Relaxed structures from a DFT study of the B20 CoSi(001) / 4 atomic planes of hcp Ru(0001) / B20 CoSi(001) junction

They can include metastable forms and reference structures, such as a clean host or a free molecule. Learned potentials proposed many of the starting structures, and made any amorphous part.

The stack (Co100Ru60Si100), relaxed in r2SCAN under constraints:
260
Lattice="9.7831 0 0 -0.125 9.7807 0 0 0 43" pbc="T T F"
Co 6.111 0.409 6.5
Si 0.419 0.754 6.546
Co 2.172 2.365 6.5
Si 6.264 2.711 6.546
Co 8.017 4.321 6.5
Si 2.326 4.667 6.546
Co 4.079 6.278 6.5
Si 8.171 6.623 6.546
Co 0.141 8.234 6.5
Si 4.232 8.579 6.546
Si 4.079 1.367 7.367
Co 8.21 1.793 7.416
Si 0.141 3.324 7.367
Co 4.272 3.749 7.416
Si 5.986 5.28 7.367
Co 0.334 5.705 7.416
Si 2.048 7.236 7.367
Co 6.179 7.661 7.416
Si 7.892 9.192 7.367
Co 2.24 9.618 7.416
Co 0.001 -0.001 8.694
Si 1.754 1.61 8.741
Co 5.846 1.955 8.694
Si 7.599 3.566 8.741
Co 1.908 3.911 8.694
Si 3.661 5.522 8.741
Co 7.752 5.867 8.694
Si 9.505 7.478 8.741
Co 3.814 7.824 8.694
Si 5.567 9.434 8.741
Co 3.746 0.571 9.61
Si 7.877 0.997 9.561
Co 9.591 2.527 9.61
Si 3.939 2.953 9.561
Co 5.653 4.484 9.61
Si 0.001 4.909 9.561
Co 1.714 6.44 9.61
Si 5.845 6.865 9.561
Co 7.559 8.396 9.61
Si 1.907 8.822 9.561
Co 6.113 0.402 10.885
Si 0.417 0.749 10.944
Co 2.167 2.363 10.891
Si 6.27 2.711 10.928
Co 8.024 4.317 10.892
Si 2.321 4.665 10.943
Co 4.074 6.274 10.898
Si 8.175 6.619 10.945
Co 0.14 8.226 10.9
Si 4.222 8.573 10.935
Si 4.074 1.376 11.741
Co 8.211 1.794 11.792
Si 0.139 3.325 11.756
Co 4.271 3.763 11.799
Si 5.988 5.277 11.753
Co 0.333 5.713 11.819
Si 2.035 7.233 11.766
Co 6.17 7.657 11.793
Si 7.896 9.18 11.759
Co 2.233 9.623 11.809
Co 5.83 1.97 13.043
Co 1.875 3.914 13.077
Co 7.743 5.852 13.074
Co 3.779 7.821 13.079
Si 5.553 9.432 13.103
Co -0.125 9.761 13.091
Si 1.756 1.615 13.166
Si 7.605 3.561 13.161
Si 3.637 5.507 13.17
Si 9.499 7.457 13.205
Si 7.876 0.973 13.901
Si 3.943 2.972 13.934
Si 5.83 6.84 13.917
Co 3.759 0.605 13.959
Co 9.587 2.514 13.995
Co 5.689 4.485 13.991
Si 0.002 4.916 13.974
Co 1.722 6.442 14.034
Co 7.55 8.35 13.986
Si 1.884 8.835 13.963
Co 6.093 0.497 15.172
Co 2.186 2.442 15.29
Co 8.027 4.357 15.327
Co 4.042 6.333 15.273
Co 0.115 8.253 15.375
Si 4.172 8.666 15.354
Si 0.426 0.758 15.458
Si 6.314 2.763 15.568
Si 2.322 4.742 15.671
Si 8.121 6.675 15.717
Co 4.319 3.816 16.025
Co 6.043 7.743 16.02
Si 4.226 1.499 16.106
Co 8.259 1.698 16.083
Si 0.205 3.317 16.109
Si 6.03 5.367 16.111
Co 0.356 5.699 16.12
Si 7.754 9.198 16.08
Co 2.28 9.708 16.097
Si 2.096 7.375 16.159
Ru 0.828 1.628 17.797
Ru 6.066 0.34 17.875
Ru 4.03 8.16 17.866
Ru 5.382 2.938 18.13
Ru 2.821 3.568 18.052
Ru 7.349 4.907 18.124
Ru 4.656 5.497 18.074
Ru 2.037 6.109 18.125
Ru 9.228 6.867 18.142
Ru 3.416 0.945 18.214
Ru 0.111 4.285 18.246
Ru 6.723 7.53 18.219
Ru 1.366 8.795 18.151
Ru 8.639 9.498 18.175
Ru 7.988 2.393 18.27
Ru 4.485 9.622 20.13
Ru 1.893 0.53 20.247
Ru 9.141 1.237 20.236
Ru 6.499 1.822 20.229
Ru 3.901 2.494 20.211
Ru 1.271 3.109 20.215
Ru 5.829 4.452 20.201
Ru 3.208 5.073 20.205
Ru 5.141 7.056 20.18
Ru 2.549 7.701 20.154
Ru 7.075 9.044 20.229
Ru 8.435 3.841 20.327
Ru 0.577 5.793 20.271
Ru 7.763 6.41 20.286
Ru 9.661 8.355 20.276
Ru 3.48 0.928 22.233
Ru 0.853 1.67 22.332
Ru 8.009 2.273 22.345
Ru 5.413 2.947 22.339
Ru 2.77 3.535 22.319
Ru 0.249 4.248 22.31
Ru 4.723 5.511 22.324
Ru 2.127 6.199 22.277
Ru 4.035 8.152 22.277
Ru 1.428 8.763 22.285
Ru 6.086 0.321 22.36
Ru 7.31 4.935 22.424
Ru 9.244 6.856 22.406
Ru 6.647 7.498 22.381
Ru 8.584 9.477 22.361
Ru 2.002 0.51 24.297
Ru 3.911 2.385 24.299
Ru 8.522 3.836 24.339
Ru 5.062 7.015 24.344
Ru 6.534 1.843 24.427
Ru 3.166 5.065 24.363
Ru 0.662 5.774 24.4
Ru 2.557 7.697 24.416
Ru 4.433 9.645 24.447
Ru 9.116 1.211 24.5
Ru -0.029 8.442 24.457
Ru 7.132 9.07 24.504
Ru 5.849 4.419 24.657
Ru 7.766 6.395 24.663
Ru 1.314 3.16 24.808
Si 1.966 1.467 26.439
Si 7.664 3.283 26.424
Si -0.092 7.153 26.405
Co 1.694 8.861 26.427
Co 7.588 0.981 26.535
Co 3.695 3.127 26.474
Co 9.482 4.836 26.452
Si 4.041 5.41 26.471
Co 5.776 6.877 26.543
Si 5.767 9.25 26.462
Si 3.684 7.876 26.832
Si 9.456 9.772 26.841
Si 5.582 1.983 27.031
Si 1.668 3.986 27.126
Co 3.896 0.462 27.242
Si 7.575 5.791 27.179
Co 1.947 6.354 27.188
Co 9.717 2.384 27.252
Co 7.782 8.255 27.276
Co 5.827 4.332 27.385
Co 1.498 0.589 28.507
Si 7.205 0.197 28.633
Si 3.279 2.223 28.587
Co 7.335 2.508 28.588
Si 9.104 4.115 28.618
Co 3.415 4.552 28.568
Co 9.287 6.446 28.571
Si 1.249 8.062 28.559
Co 5.307 8.409 28.564
Si 5.191 6.122 28.654
Si 9.39 1.548 29.374
Si 5.45 3.514 29.448
Si 1.515 5.517 29.38
Si 7.364 7.44 29.392
Si 3.407 9.395 29.366
Co 5.25 1.141 29.481
Co 1.327 3.102 29.45
Co 7.188 5.043 29.505
Co 3.233 7.016 29.484
Co 9.1 8.949 29.472
Co 9.543 4.904 30.744
Co 1.658 8.821 30.733
Co 7.629 0.983 30.753
Si 1.929 1.334 30.775
Co 3.675 2.949 30.755
Si 7.784 3.279 30.803
Si 3.839 5.257 30.806
Co 5.602 6.869 30.769
Si -0.092 7.206 30.796
Si 5.738 9.162 30.793
Si 5.586 1.942 31.614
Si 1.652 3.904 31.604
Si 7.502 5.862 31.62
Si 3.554 7.824 31.61
Si 9.409 9.77 31.604
Co 3.865 0.419 31.656
Co 9.726 2.369 31.653
Co 5.783 4.328 31.667
Co 1.843 6.29 31.662
Co 7.689 8.243 31.659
Co 1.514 0.583 32.943
Co 7.359 2.539 32.943
Co 3.421 4.495 32.943
Co 9.266 6.451 32.943
Co 5.327 8.408 32.943
Si 7.205 0.238 32.989
Si 3.267 2.194 32.989
Si 9.112 4.15 32.989
Si 5.174 6.106 32.989
Si 1.236 8.062 32.989
Si 9.39 1.581 33.809
Si 5.452 3.537 33.809
Si 1.514 5.493 33.809
Si 7.359 7.449 33.809
Si 3.42 9.405 33.809
Co 5.259 1.155 33.859
Co 1.321 3.111 33.859
Co 7.166 5.068 33.859
Co 3.228 7.024 33.859
Co 9.073 8.98 33.859
Co 7.624 0.993 35.137
Co 3.686 2.949 35.137
Co 9.53 4.905 35.137
Co 5.592 6.862 35.137
Co 1.654 8.818 35.137
Si 1.932 1.338 35.184
Si 7.777 3.295 35.184
Si 3.839 5.251 35.184
Si 9.684 7.207 35.184
Si 5.746 9.163 35.184
Si 5.592 1.951 36.004
Si 1.654 3.907 36.004
Si 7.499 5.864 36.004
Si 3.561 7.82 36.004
Si 9.406 9.776 36.004
Co 3.879 0.421 36.053
Co 9.723 2.377 36.053
Co 5.785 4.333 36.053
Co 1.847 6.289 36.053
Co 7.692 8.245 36.053

The stack (Co100Ru60Si100), relaxed in r2SCAN under constraints:
260
Lattice="9.7831 0 0 -0.125 9.7807 0 0 0 43" pbc="T T F"
Co 6.111 0.409 6.5
Si 0.419 0.754 6.546
Co 2.172 2.365 6.5
Si 6.264 2.711 6.546
Co 8.017 4.321 6.5
Si 2.326 4.667 6.546
Co 4.079 6.278 6.5
Si 8.171 6.623 6.546
Co 0.141 8.234 6.5
Si 4.232 8.579 6.546
Si 4.079 1.367 7.367
Co 8.21 1.793 7.416
Si 0.141 3.324 7.367
Co 4.272 3.749 7.416
Si 5.986 5.28 7.367
Co 0.334 5.705 7.416
Si 2.048 7.236 7.367
Co 6.179 7.661 7.416
Si 7.892 9.192 7.367
Co 2.24 9.618 7.416
Co 0.001 -0.001 8.694
Si 1.754 1.61 8.741
Co 5.846 1.955 8.694
Si 7.599 3.566 8.741
Co 1.908 3.911 8.694
Si 3.661 5.522 8.741
Co 7.752 5.867 8.694
Si 9.505 7.478 8.741
Co 3.814 7.824 8.694
Si 5.567 9.434 8.741
Co 3.746 0.571 9.61
Si 7.877 0.997 9.561
Co 9.591 2.527 9.61
Si 3.939 2.953 9.561
Co 5.653 4.484 9.61
Si 0.001 4.909 9.561
Co 1.714 6.44 9.61
Si 5.845 6.865 9.561
Co 7.559 8.396 9.61
Si 1.907 8.822 9.561
Co 6.115 0.406 10.893
Si 0.416 0.752 10.945
Co 2.168 2.36 10.899
Si 6.265 2.706 10.944
Co 8.018 4.313 10.897
Si 2.315 4.66 10.935
Co 4.079 6.271 10.885
Si 8.172 6.618 10.941
Co 0.137 8.231 10.891
Si 4.237 8.581 10.929
Si 2.042 7.245 11.743
Si 4.079 1.364 11.758
Co 8.209 1.797 11.816
Si 0.131 3.318 11.766
Co 4.262 3.745 11.791
Si 5.989 5.272 11.751
Co 0.329 5.71 11.808
Co 6.177 7.668 11.788
Si 7.89 9.194 11.756
Co 2.241 9.632 11.807
Co 3.793 7.843 13.045
Co 5.835 1.941 13.076
Co 1.875 3.907 13.081
Si 3.646 5.522 13.106
Co 7.755 5.852 13.078
Co 9.63 9.778 13.079
Si 1.735 1.593 13.178
Si 7.595 3.543 13.185
Si 9.512 7.484 13.166
Si 5.566 9.432 13.169
Si 3.923 2.934 13.918
Si 5.841 6.847 13.888
Co 3.78 0.574 14.017
Si 7.874 0.997 13.97
Co 9.601 2.519 14.027
Co 5.649 4.446 13.96
Si -0.017 4.915 13.959
Co 1.725 6.474 13.967
Co 7.555 8.386 13.991
Si 1.916 8.841 13.952
Co 4.066 6.377 15.172
Co 6.115 0.452 15.342
Co 2.14 2.421 15.286
Co 7.996 4.327 15.336
Co 0.16 8.295 15.3
Si 2.266 4.762 15.355
Si 8.178 6.611 15.418
Si 4.285 8.646 15.625
Si 0.412 0.819 15.663
Si 6.218 2.767 15.68
Co 4.157 3.871 15.987
Si 5.884 5.291 16.046
Si 4.107 1.5 16.14
Co 8.232 1.783 16.111
Co 0.351 5.775 16.106
Si 2.196 7.353 16.137
Co 6.242 7.56 16.068
Si 7.955 9.172 16.112
Co 2.272 9.679 16.056
Si 0.166 3.435 16.159
Ru 2.054 4.176 17.768
Ru 8.553 7.431 17.77
Ru 4.005 6.136 17.884
Ru 0.684 9.396 18.045
Ru 5.385 0.912 18.124
Ru 2.687 1.55 18.097
Ru 3.333 8.749 18.128
Ru 7.979 0.36 18.248
Ru 0.062 2.196 18.173
Ru 7.271 2.87 18.156
Ru 4.759 3.511 18.197
Ru 9.203 4.845 18.18
Ru 6.642 5.532 18.201
Ru 1.3 6.761 18.226
Ru 5.905 8.191 18.243
Ru 3.522 4.645 20.13
Ru 2.271 0.058 20.189
Ru 4.217 2.013 20.196
Ru 1.628 2.714 20.209
Ru 0.924 5.243 20.234
Ru 5.47 6.609 20.202
Ru 2.893 7.224 20.185
Ru 0.19 7.921 20.204
Ru 9.476 0.698 20.278
Ru 6.837 1.405 20.297
Ru 8.764 3.328 20.269
Ru 6.179 4.009 20.279
Ru 8.129 5.965 20.282
Ru 7.413 8.547 20.288
Ru 4.791 9.238 20.257
Ru 2.709 1.586 22.268
Ru 4.577 3.549 22.276
Ru 2.069 4.243 22.327
Ru 6.584 5.531 22.339
Ru 3.968 6.11 22.299
Ru 1.348 6.832 22.25
Ru 3.269 8.785 22.271
Ru 0.669 9.396 22.335
Ru 7.944 0.3 22.402
Ru 5.349 0.948 22.391
Ru 0.105 2.268 22.359
Ru 7.27 2.869 22.413
Ru 9.19 4.831 22.372
Ru 8.511 7.464 22.386
Ru 5.878 8.111 22.363
Ru 6.08 3.956 24.336
Ru 0.911 5.396 24.314
Ru 2.837 7.272 24.29
Ru 2.276 0.094 24.417
Ru 9.535 0.757 24.376
Ru 4.162 2.029 24.382
Ru 1.672 2.718 24.386
Ru 8.073 5.94 24.457
Ru 5.487 6.584 24.482
Ru 0.263 7.907 24.479
Ru 7.337 8.489 24.505
Ru 4.72 9.14 24.451
Ru 8.754 3.343 24.613
Ru 6.836 1.396 24.708
Ru 3.513 4.634 24.828
Si 4.917 0.656 26.403
Si 6.93 4.538 26.419
Si 2.855 6.344 26.447
Co 3.008 8.719 26.428
Si 0.778 2.407 26.489
Co 5.117 2.973 26.452
Co 1.138 4.687 26.49
Co 7.005 6.841 26.544
Si 8.705 8.356 26.471
Co 8.829 0.946 26.572
Si 5.023 7.822 26.847
Si 1.012 9.71 26.795
Si 9.02 5.833 27.01
Si 3.156 3.823 27.139
Co 2.873 1.454 27.182
Si 7.027 2.033 27.185
Co 4.891 5.426 27.26
Co 0.923 7.35 27.254
Co 6.698 9.342 27.283
Co 8.775 3.493 27.383
Co 3.321 7.224 28.514
Co 5.314 1.368 28.573
Co 1.404 3.264 28.579
Si 5.497 3.697 28.623
Co 7.268 5.308 28.587
Si 1.541 5.594 28.599
Si 7.399 7.619 28.64
Co 9.173 9.188 28.571
Si 3.443 9.532 28.561
Si 9.414 1.7 28.667
Si 7.24 0.377 29.396
Si 3.305 2.294 29.384
Si 5.213 6.267 29.379
Si 1.287 8.203 29.373
Co 1.588 0.801 29.494
Co 7.416 2.775 29.509
Si 9.151 4.305 29.452
Co 3.493 4.71 29.457
Co 9.351 6.676 29.488
Co 5.377 8.648 29.477
Co 5.059 2.911 30.749
Co 3.037 8.775 30.739
Si 4.911 0.609 30.801
Co 9 0.948 30.776
Si 0.981 2.559 30.814
Si 6.819 4.537 30.808
Co 1.144 4.867 30.762
Si 2.891 6.481 30.781
Co 6.974 6.832 30.758
Si 8.74 8.436 30.799
Si 7.1 1.954 31.626
Si 3.168 3.911 31.61
Si 9.016 5.874 31.621
Si 5.068 7.826 31.609
Si 1.141 9.772 31.617
Co 2.977 1.525 31.669
Co 8.819 3.488 31.673
Co 4.877 5.447 31.659
Co 0.954 7.397 31.662
Co 6.789 9.354 31.665
Co 5.337 1.364 32.949
Co 1.399 3.32 32.949
Co 7.243 5.277 32.949
Co 3.305 7.233 32.949
Co 9.15 9.189 32.949
Si 9.429 1.71 32.995
Si 5.49 3.666 32.995
Si 1.552 5.622 32.995
Si 7.397 7.578 32.995
Si 3.459 9.534 32.995
Si 7.244 0.366 33.815
Si 3.306 2.323 33.815
Si 9.15 4.279 33.815
Si 5.212 6.235 33.815
Si 1.274 8.191 33.815
Co 1.592 0.792 33.864
Co 7.436 2.748 33.864
Co 3.498 4.704 33.864
Co 9.343 6.66 33.864
Co 5.405 8.617 33.864
Co 9.01 0.954 35.143
Co 5.072 2.91 35.143
Co 1.134 4.866 35.143
Co 6.979 6.823 35.143
Co 3.04 8.779 35.143
Si 4.918 0.609 35.189
Si 0.98 2.565 35.189
Si 6.825 4.521 35.189
Si 2.887 6.477 35.189
Si 8.732 8.434 35.189
Si 7.103 1.952 36.009
Si 3.165 3.908 36.009
Si 9.01 5.864 36.009
Si 5.072 7.821 36.009
Si 1.134 9.777 36.009
Co 2.972 1.526 36.059
Co 8.817 3.483 36.059
Co 4.879 5.439 36.059
Co 0.941 7.395 36.059
Co 6.786 9.351 36.059

The stack (Co100Ru60Si100), relaxed in r2SCAN under constraints:
260
Lattice="9.7831 0 0 -0.125 9.7807 0 0 0 43" pbc="T T F"
Co 6.111 0.409 6.5
Si 0.419 0.754 6.546
Co 2.172 2.365 6.5
Si 6.264 2.711 6.546
Co 8.017 4.321 6.5
Si 2.326 4.667 6.546
Co 4.079 6.278 6.5
Si 8.171 6.623 6.546
Co 0.141 8.234 6.5
Si 4.232 8.579 6.546
Si 4.079 1.367 7.367
Co 8.21 1.793 7.416
Si 0.141 3.324 7.367
Co 4.272 3.749 7.416
Si 5.986 5.28 7.367
Co 0.334 5.705 7.416
Si 2.048 7.236 7.367
Co 6.179 7.661 7.416
Si 7.892 9.192 7.367
Co 2.24 9.618 7.416
Co 0.001 -0.001 8.694
Si 1.754 1.61 8.741
Co 5.846 1.955 8.694
Si 7.599 3.566 8.741
Co 1.908 3.911 8.694
Si 3.661 5.522 8.741
Co 7.752 5.867 8.694
Si 9.505 7.478 8.741
Co 3.814 7.824 8.694
Si 5.567 9.434 8.741
Co 3.746 0.571 9.61
Si 7.877 0.997 9.561
Co 9.591 2.527 9.61
Si 3.939 2.953 9.561
Co 5.653 4.484 9.61
Si 0.001 4.909 9.561
Co 1.714 6.44 9.61
Si 5.845 6.865 9.561
Co 7.559 8.396 9.61
Si 1.907 8.822 9.561
Co 6.122 0.399 10.89
Si 0.409 0.754 10.941
Co 2.165 2.365 10.893
Si 6.274 2.707 10.942
Co 8.013 4.315 10.901
Si 2.316 4.662 10.934
Co 4.084 6.269 10.889
Si 8.166 6.616 10.949
Co 0.13 8.231 10.892
Si 4.241 8.577 10.927
Si 4.083 1.367 11.739
Si 2.039 7.246 11.739
Co 8.212 1.803 11.823
Si 0.124 3.329 11.765
Co 4.269 3.744 11.795
Si 5.991 5.259 11.768
Co 0.324 5.714 11.807
Co 6.183 7.655 11.802
Si 7.89 9.188 11.764
Co 2.232 9.63 11.786
Co 3.802 7.833 13.041
Co 9.747 0.004 13.081
Si 1.725 1.603 13.149
Co 5.843 1.944 13.053
Co 1.867 3.914 13.075
Si 3.644 5.509 13.097
Co 7.742 5.849 13.101
Si 5.593 9.429 13.146
Si 7.588 3.554 13.228
Si 9.49 7.48 13.173
Co 3.778 0.575 13.941
Si 3.925 2.915 13.915
Co 1.728 6.471 13.948
Si 5.847 6.818 13.912
Si 1.895 8.852 13.918
Si 7.895 1.012 13.983
Co 9.598 2.555 14.021
Co 5.64 4.417 14.038
Si -0.031 4.953 13.977
Co 7.554 8.358 14.037
Co 4.049 6.325 15.166
Co 6.157 0.438 15.291
Co 2.118 2.423 15.25
Co 0.138 8.32 15.281
Co 7.99 4.393 15.424
Si 2.283 4.731 15.354
Si 4.246 8.624 15.399
Si 0.425 0.814 15.607
Si 8.165 6.68 15.651
Si 6.266 2.768 15.854
Si 4.198 1.37 16.047
Si 2.201 7.4 16.044
Co 2.312 9.709 16.02
Co 8.303 1.806 16.136
Si 0.202 3.528 16.129
Co 4.123 3.725 16.059
Si 5.801 5.282 16.14
Co 0.44 5.845 16.113
Co 6.096 7.597 16.086
Si 7.909 9.187 16.171
Ru 4.33 6.369 17.938
Ru 8.972 7.647 17.893
Ru 5.774 1.118 18.028
Ru 3.075 1.805 18.033
Ru 2.418 4.406 18.024
Ru 7.066 5.709 18.026
Ru 0.448 2.329 18.079
Ru 7.651 3.095 18.145
Ru 3.646 8.932 18.065
Ru 1.091 9.567 18.139
Ru 5.114 3.739 18.191
Ru 9.568 5.003 18.237
Ru 1.701 6.941 18.233
Ru 6.326 8.381 18.232
Ru 8.35 0.471 18.263
Ru 4.23 0.674 20.138
Ru 1.622 1.325 20.208
Ru 6.19 2.612 20.233
Ru 3.542 3.299 20.178
Ru 0.941 3.909 20.221
Ru 5.502 5.286 20.152
Ru 2.861 5.858 20.177
Ru 7.456 7.205 20.187
Ru 4.787 7.847 20.183
Ru 2.184 8.5 20.219
Ru 6.861 0.057 20.268
Ru 8.807 2.008 20.286
Ru 8.073 4.583 20.285
Ru 0.206 6.524 20.311
Ru 9.345 9.12 20.276
Ru 3.186 1.767 22.25
Ru 5.707 1.079 22.339
Ru 5.071 3.733 22.262
Ru 6.976 5.701 22.311
Ru 4.367 6.304 22.255
Ru 1.774 6.979 22.343
Ru 6.306 8.252 22.262
Ru 3.696 8.977 22.291
Ru 1.089 9.586 22.33
Ru 8.386 0.483 22.373
Ru 0.526 2.448 22.4
Ru 7.68 3.041 22.377
Ru 2.432 4.376 22.356
Ru 9.619 5.005 22.396
Ru 8.928 7.634 22.385
Ru 1.706 1.361 24.333
Ru 4.819 7.821 24.285
Ru 6.75 9.697 24.315
Ru 6.106 2.602 24.39
Ru 3.611 3.281 24.351
Ru 8.028 4.563 24.369
Ru 5.504 5.224 24.403
Ru 9.383 9.15 24.446
Ru 2.932 5.958 24.468
Ru 0.318 6.597 24.5
Ru 7.389 7.179 24.482
Ru 2.174 8.512 24.461
Ru 8.82 1.966 24.641
Ru 0.95 3.912 24.632
Ru 4.259 0.682 24.825
Si 0.901 0.786 26.426
Co 2.717 2.343 26.441
Si 2.929 4.653 26.395
Co 4.7 6.384 26.418
Si 4.865 8.763 26.435
Co 6.707 0.637 26.486
Si 7.064 2.917 26.47
Co 8.797 4.385 26.548
Si 8.779 6.767 26.472
Co 0.697 8.267 26.532
Si 6.701 5.4 26.756
Si 2.687 7.289 26.836
Si 8.473 9.276 27.027
Si 4.681 1.497 27.127
Si 0.811 3.298 27.173
Co 4.974 3.868 27.171
Co 1.018 5.764 27.268
Co 6.786 7.754 27.252
Co 2.819 9.678 27.259
Co 8.846 1.839 27.382
Co 4.388 7.88 28.505
Co 0.568 0.016 28.586
Si 2.338 1.626 28.617
Co 6.431 2.064 28.569
Co 2.524 3.954 28.561
Si 4.27 5.571 28.551
Co 8.32 5.917 28.559
Si 0.316 7.485 28.632
Si 6.168 9.513 28.592
Si 8.205 3.631 28.653
Si 8.467 1.024 29.446
Si 4.532 3.031 29.375
Si 0.597 4.948 29.384
Si 6.424 6.901 29.367
Si 2.499 8.837 29.376
Co 4.344 0.615 29.45
Co 0.421 2.553 29.502
Co 6.249 4.524 29.489
Co 2.335 6.457 29.466
Co 8.143 8.43 29.479
Co 2.777 2.415 30.741
Co 4.673 6.33 30.731
Co 6.692 0.459 30.754
Si 1.017 0.788 30.801
Si 6.856 2.766 30.806
Co 8.619 4.379 30.766
Si 2.924 4.715 30.791
Si 8.754 6.669 30.79
Co 0.737 8.272 30.751
Si 4.82 8.624 30.772
Si 4.667 1.414 31.602
Si 0.735 3.372 31.617
Si 6.57 5.334 31.609
Si 2.642 7.278 31.601
Si 8.477 9.232 31.613
Co 8.799 1.837 31.665
Co 4.858 3.8 31.661
Co 0.922 5.751 31.656
Co 6.756 7.709 31.653
Co 2.834 9.659 31.651
Co 0.592 0.048 32.94
Co 6.436 2.005 32.94
Co 2.498 3.961 32.94
Co 8.343 5.917 32.94
Co 4.405 7.873 32.94
Si 2.345 1.659 32.987
Si 8.19 3.615 32.987
Si 4.251 5.572 32.987
Si 0.313 7.528 32.987
Si 6.158 9.484 32.987
Si 8.468 1.046 33.807
Si 4.53 3.003 33.807
Si 0.591 4.959 33.807
Si 6.436 6.915 33.807
Si 2.498 8.871 33.807
Co 4.337 0.621 33.856
Co 0.399 2.577 33.856
Co 6.243 4.533 33.856
Co 2.305 6.489 33.856
Co 8.15 8.445 33.856
Co 6.701 0.459 35.134
Co 2.763 2.415 35.134
Co 8.608 4.371 35.134
Co 4.67 6.327 35.134
Co 0.731 8.283 35.134
Si 1.01 0.804 35.181
Si 6.855 2.76 35.181
Si 2.917 4.716 35.181
Si 8.761 6.672 35.181
Si 4.823 8.628 35.181
Si 4.67 1.417 36.001
Si 0.732 3.373 36.001
Si 6.577 5.329 36.001
Si 2.638 7.285 36.001
Si 8.483 9.241 36.001
Co 8.801 1.842 36.05
Co 4.863 3.799 36.05
Co 0.924 5.755 36.05
Co 6.769 7.711 36.05
Co 2.831 9.667 36.05
